Relaxed surfaces of La2Tc2O7 (Fd-3m)

Miller indices refer to the conventional cell with roughly a = 10.6 Å. A slab's termination, or an adsorbate's site, needn't be the most stable one. Unless it was free, the lattice is the bulk crystal's, which may come from another functional.

A (111) slab (16 La, 56 O and 16 Tc atoms), relaxed in r2SCAN with the first 36 atoms held:
88
Lattice="7.4621 0 0 0 12.926 0 0 0 26.3355" pbc="T T F"
La 1.866 3.238 11.347
La 5.597 9.701 11.347
Tc 3.729 0.001 11.355
La 7.453 0.001 11.355
La 5.597 3.228 11.362
La 3.722 6.464 11.355
Tc 7.46 6.464 11.355
La 1.866 9.691 11.362
O 3.731 4.31 12.117
O 0 10.773 12.117
O 2.24 0.862 12.422
O 5.262 0.885 12.39
O 0 4.73 12.414
O 1.531 7.348 12.39
O 5.971 7.325 12.422
O 3.731 11.193 12.414
O 0 0.422 13.937
O 1.491 3.017 13.946
O 5.931 3.04 13.913
O 3.731 6.885 13.937
O 2.2 9.503 13.913
O 5.222 9.48 13.946
Tc 1.866 1.08 14.4
Tc 5.597 1.078 14.403
Tc 0.002 4.31 14.401
La 3.74 4.31 14.401
Tc 1.866 7.541 14.403
Tc 5.597 7.543 14.4
La 0.009 10.773 14.401
Tc 3.733 10.773 14.401
O 3.731 1.736 14.866
O 1.491 5.604 14.857
O 5.931 5.581 14.89
O 0 8.199 14.866
O 2.2 12.044 14.89
O 5.222 12.067 14.857
O 2.191 0.889 7.868
O 5.233 0.874 7.93
O 0.005 4.808 7.946
O 1.502 7.337 7.93
O 5.922 7.351 7.868
O 3.736 11.271 7.946
La 0.037 2.203 8.1
La 3.768 8.666 8.1
Tc 3.741 2.17 8.297
Tc 0.01 8.633 8.297
Tc 1.804 5.478 8.438
Tc 5.662 5.475 8.433
Tc 1.931 11.938 8.434
Tc 5.535 11.941 8.438
O 5.24 3.495 8.619
O 3.732 6.037 8.647
O 1.509 9.958 8.619
O 0.001 12.5 8.647
O 2.175 3.459 8.704
O 5.906 9.922 8.704
O 7.458 2.149 10.335
O 1.572 5.564 10.346
O 5.915 5.562 10.328
O 3.727 8.613 10.335
O 2.184 12.025 10.328
O 5.303 12.027 10.346
O 3.722 1.759 10.407
O 7.453 8.222 10.407
O 1.531 1.325 16.321
O 5.952 1.296 16.322
O 0.022 3.867 16.308
O 2.221 7.759 16.322
O 5.262 7.788 16.321
O 3.753 10.33 16.308
O 3.743 4.319 16.678
O 0.012 10.782 16.678
La 5.633 5.428 17.428
La 1.902 11.891 17.428
La 3.67 2.121 17.467
Tc 7.43 2.147 17.51
La 1.795 5.345 17.464
Tc 3.699 8.61 17.51
La 7.401 8.584 17.467
La 5.526 11.807 17.464
O 7.454 6.461 18.245
O 3.723 12.924 18.245
O 0.045 0.468 18.303
O 1.565 3.068 18.301
O 6.041 3.054 18.332
O 3.775 6.931 18.303
O 2.31 9.517 18.332
O 5.296 9.531 18.301

A (110) slab (16 La, 56 O and 16 Tc atoms), relaxed in r2SCAN:
88
Lattice="7.4621 0 0 0 10.5546 0 0 0 31.3134" pbc="T T F"
O 2.141 4.081 8.008
O 5.32 4.078 8.002
La 0.008 5.479 8.206
Tc 3.734 5.189 8.426
O 2.251 6.604 8.667
O 5.236 6.601 8.662
O 3.736 1.346 9.896
La 5.606 2.599 9.92
La 1.862 2.609 9.954
O 7.457 4.116 9.955
O 0.006 7.139 10.017
O 0 1.05 10.093
O 3.741 4.472 10.173
Tc 1.937 7.733 10.214
Tc 5.545 7.744 10.209
O 3.736 8.477 10.252
O 1.524 9.239 11.547
O 5.992 9.265 11.472
O 2.149 6.54 11.703
O 5.268 6.549 11.673
La 3.721 10.525 11.698
Tc 7.454 0.073 11.85
La 0 5.134 12.013
Tc 3.737 5.215 12.039
O 1.561 1.305 12.275
O 5.961 1.316 12.321
O 2.211 3.932 12.277
O 5.213 3.929 12.321
O 3.735 9.279 13.707
O 3.735 1.862 13.809
Tc 1.87 2.604 13.798
Tc 5.595 2.607 13.803
O 0.003 3.418 13.806
O 3.728 6.07 13.825
O 0 6.593 13.796
La 1.835 7.993 13.803
La 5.616 7.977 13.824
O 7.457 9.752 13.765
O 1.493 1.31 15.285
O 5.933 1.319 15.331
O 2.238 3.952 15.297
O 5.269 3.961 15.333
La 3.735 0.051 15.585
Tc 0.002 10.54 15.633
Tc 3.729 5.263 15.681
La 7.458 5.328 15.728
O 2.238 6.587 16.028
O 5.26 6.596 15.983
O 1.493 9.229 16.016
O 5.924 9.238 15.98
O 0.003 0.793 17.489
O 3.731 1.316 17.518
La 1.896 2.716 17.511
La 5.577 2.7 17.49
O 3.736 4.475 17.548
O 7.459 7.139 17.504
Tc 1.861 7.881 17.515
Tc 5.599 7.884 17.511
O 3.728 8.695 17.507
O 7.458 4.001 17.606
O 2.171 6.582 19.038
O 5.232 6.594 18.992
O 1.52 9.209 19.036
O 5.98 9.207 18.992
La 3.731 10.412 19.3
Tc 7.456 10.492 19.275
Tc 3.739 5.35 19.464
O 1.582 1.263 19.61
O 5.925 1.272 19.64
La 0.01 5.248 19.615
O 2.207 3.962 19.767
O 5.201 3.987 19.842
Tc 1.794 2.456 21.1
Tc 5.648 2.467 21.104
O 7.457 3.199 21.062
O 7.452 9.75 21.14
O 3.731 6.327 21.22
O 3.725 1.861 21.297
O 7.457 6.623 21.418
La 1.869 7.886 21.36
La 5.587 7.877 21.394
O 3.736 9.393 21.359
O 1.48 1.327 22.646
O 5.958 1.324 22.651
Tc 7.459 10.466 22.887
La 3.723 0.202 23.108
O 1.59 9.358 23.306
O 5.873 9.355 23.312

A (211) slab (24 La, 84 O and 24 Tc atoms), relaxed in r2SCAN:
132
Lattice="7.4621 0 0 0 18.2792 0 0 0 28.5684" pbc="T T F"
O 1.09 11.423 7.435
O 6.089 11.882 7.934
La 2.419 17.804 8.137
O 1.655 15.794 8.232
O 5.77 15.067 8.317
Tc 1.728 10.046 8.4
O 3.477 10.195 8.594
O 0.603 0.748 8.658
O 7.451 5.224 8.734
La 4.069 12.707 8.78
O 3.725 5.063 8.864
La 7.437 2.959 8.951
Tc 0.021 12.056 9.032
Tc 3.707 3.155 9.378
O 3.709 1.138 9.482
O 1.226 8.592 9.501
O 1.411 13.257 9.685
O 3.713 14.761 9.766
La 1.794 6.037 9.906
La 5.64 6.127 9.879
O 5.863 8.548 9.931
Tc 5.634 15.273 10.046
O 5.51 3.415 10.094
O 1.912 3.477 10.094
O 6.071 13.224 10.095
Tc 1.845 15.191 10.053
O 5.191 17.128 10.345
O 2.228 17.187 10.373
O 7.373 11.105 10.722
O 7.445 15.76 10.687
La 7.397 18.234 10.846
O 3.78 11.64 10.888
O 3.666 6.959 10.979
La 3.907 9.246 11.021
Tc 7.378 9.073 11.077
Tc 3.758 0.012 11.159
O 7.456 2.484 11.512
O 0.034 7.133 11.464
O 2.216 1.044 11.968
O 5.23 1.076 11.953
O 2.166 14.706 12.04
O 5.281 14.755 12.05
Tc 1.822 3.022 12.144
La 1.873 12.154 12.099
Tc 5.636 3.03 12.155
O 5.946 5.059 12.248
O 1.576 9.608 12.246
La 5.55 12.242 12.245
O 1.475 5.012 12.289
O 5.999 9.606 12.413
O 3.73 3.525 12.632
O 3.732 17.214 12.869
La 3.774 6.141 13.128
O 7.453 17.557 13.099
Tc 0.009 6.094 13.172
La 0.013 15.243 13.224
Tc 3.714 15.203 13.23
O 0.039 12.934 13.277
O 3.768 8.699 13.619
O 3.718 13.244 13.683
O 5.946 2.608 14.047
O 1.505 7.167 13.99
O 1.547 2.58 14.057
O 5.957 7.135 14.098
La 1.866 0.026 14.247
Tc 1.893 9.141 14.212
La 5.597 18.253 14.32
Tc 5.624 9.138 14.355
O 2.226 11.143 14.469
O 2.215 15.671 14.52
O 5.278 15.699 14.51
O 5.236 11.111 14.577
O 7.449 5.035 14.884
O 0.037 9.58 14.948
La 3.745 3.036 15.342
Tc 7.445 3.075 15.337
O 3.77 5.344 15.29
La 0.043 12.138 15.438
Tc 3.74 12.184 15.394
O 3.722 0.722 15.467
O 0.001 1.065 15.698
O -0.001 14.753 15.934
O 2.268 8.672 16.154
La 1.819 6.036 16.322
O 5.307 8.67 16.321
O 2.215 13.22 16.319
O 5.206 13.266 16.278
Tc 1.905 15.248 16.411
Tc 5.554 15.256 16.423
O 1.55 3.524 16.517
O 5.898 3.573 16.527
La 5.604 6.125 16.467
O 1.499 17.203 16.614
O 5.947 17.235 16.599
O 3.765 11.146 17.103
O 3.725 15.795 17.055
Tc 0.027 18.267 17.408
La 0.176 9.033 17.546
Tc 3.647 9.206 17.489
O 7.397 11.319 17.588
La 3.667 0.045 17.72
O 0.049 6.639 17.678
O 3.642 7.173 17.846
O 3.715 2.518 17.879
O 5.959 1.092 18.193
O 1.46 1.151 18.221
Tc 1.903 3.005 18.521
Tc 5.576 3.088 18.514
O 2.34 5.055 18.472
O 5.643 14.802 18.473
O 1.779 14.864 18.473
O 2.132 9.731 18.636
La 1.909 12.151 18.687
La 5.525 12.242 18.661
O 7.445 3.517 18.803
O 5.142 5.021 18.882
O 4.956 9.687 19.066
O 7.441 17.141 19.084
Tc 7.439 15.124 19.189
Tc 3.751 6.223 19.535
La 3.706 15.319 19.616
O 7.457 13.216 19.703
La 0.338 5.572 19.786
O 3.72 13.055 19.832
O 4.334 17.531 19.909
O 7.209 8.084 19.973
O 2.041 3.212 20.249
Tc 5.46 8.233 20.167
O 5.385 2.485 20.335
La 6.15 0.475 20.43
O 2.358 6.397 20.632
O 4.821 6.856 21.132

A (210) slab (24 La, 84 O and 24 Tc atoms, net moment 2 μB), relaxed in r2SCAN with the first 56 atoms held:
132
Lattice="10.553 0 0 5.2765 11.8 0 0 0 30.1527" pbc="T T F"
O 1.319 2.231 12.174
O 9.234 1.559 12.367
La 2.645 0.004 12.528
Tc 7.913 0 12.535
La 5.27 5.898 12.54
Tc 10.554 5.901 12.532
O 11.872 10.268 12.65
O 9.234 9.57 12.894
O 3.484 4.131 13.124
O 6.596 4.131 13.124
O 9.707 4.131 13.124
O 14.51 10.491 13.354
O 6.596 9.794 13.598
La 5.27 2.364 13.708
Tc 10.554 2.36 13.715
Tc 7.913 8.262 13.712
La 13.198 8.258 13.719
O 9.234 6.703 13.88
O 11.872 6.03 14.073
O 0.789 0.591 14.304
O 3.957 0.591 14.304
O 7.125 0.591 14.304
O 6.596 6.951 14.534
O 3.957 6.279 14.727
Tc 2.637 4.72 14.895
La 7.921 4.724 14.888
Tc 5.278 10.622 14.892
La 10.547 10.618 14.899
O 11.872 3.188 15.01
O 9.234 2.491 15.253
O 4.431 8.851 15.484
O 8.761 8.851 15.484
O 11.872 8.851 15.484
O 3.957 3.412 15.714
O 6.596 2.714 15.957
La 2.645 1.178 16.079
Tc 7.913 1.182 16.072
Tc 5.278 7.08 16.075
La 10.547 7.084 16.068
O 14.51 11.423 16.24
O 6.596 10.751 16.433
O 6.066 5.311 16.663
O 9.234 5.311 16.663
O 12.402 5.311 16.663
O 11.872 11.672 16.894
O 9.234 11 17.087
La 13.198 9.444 17.248
Tc 5.278 3.542 17.252
La 10.547 3.538 17.259
Tc 7.913 9.441 17.255
O 6.596 7.908 17.369
O 3.957 7.211 17.613
O 1.319 1.771 17.843
O 4.431 1.771 17.843
O 8.761 1.771 17.843
O 9.234 8.132 18.074
O 4.942 4.985 7.565
La 10.288 8.048 7.907
O 11.739 6.554 8.184
O 8.854 6.519 8.441
O 3.89 0.784 8.764
La 8.255 10.625 9.054
Tc 5.272 4.599 9.168
La 10.544 4.742 9.181
O 6.546 0.11 9.259
O 6.8 8.521 9.382
O 14.315 8.941 9.421
O 9.223 2.942 9.489
Tc 13.04 10.474 9.465
O 11.587 9.111 9.567
O 5.879 2.92 9.665
O 1.62 3.039 9.667
Tc 5.207 1.088 10.143
La 13.095 7.123 10.078
O 9.246 8.592 10.08
O 6.566 5.535 10.237
Tc 7.903 7.111 10.153
La 10.597 1.343 10.307
O 3.896 4.929 10.457
O 6.727 11.256 10.529
O 14.239 11.347 10.77
O 9.677 11.154 10.885
O 9.231 5.731 11.01
La 5.353 9.364 11.126
La 7.865 3.405 11.247
Tc 2.579 3.515 11.324
O 11.87 5.112 11.252
Tc 10.54 9.401 11.4
O 3.881 1.97 11.511
O 6.576 1.315 11.769
O 3.932 7.638 11.897
O 7.125 7.639 11.949
O 11.369 7.67 11.926
La 10.445 0.022 18.34
O 11.936 7.438 18.339
Tc 5.242 0.039 18.404
Tc 2.669 5.837 18.413
La 7.828 5.953 18.461
O 3.981 4.306 18.595
O 6.607 3.69 18.77
O 6.957 10.057 18.967
O 11.368 10.054 18.982
O 11.86 4.565 19.212
O 14.345 10.121 19.161
O 9.223 3.898 19.449
O 6.613 0.941 19.496
Tc 10.568 8.298 19.539
Tc 7.821 2.372 19.657
O 3.851 0.007 19.791
La 2.729 2.39 19.781
La 5.233 8.322 19.939
O 9.662 6.57 20.05
O 3.681 6.349 20.237
O 6.75 6.526 20.501
O 8.964 0.864 20.585
Tc 7.858 10.534 20.582
O 9.192 9.162 20.686
La 5.357 4.479 20.792
Tc 10.411 4.834 20.831
La 12.821 10.606 20.832
O 1.346 0.264 20.953
O 7.311 3.027 21.227
O 11.532 8.592 21.305
Tc 10.553 1.426 21.359
O 3.964 3.042 21.416
Tc 12.959 7.257 21.453
O 11.105 3.112 21.581
O 11.757 5.787 21.614
O 14.147 8.828 21.567
O 6.8 9.172 21.566
La 8.343 7.369 21.895
O 9.122 5.092 22.075
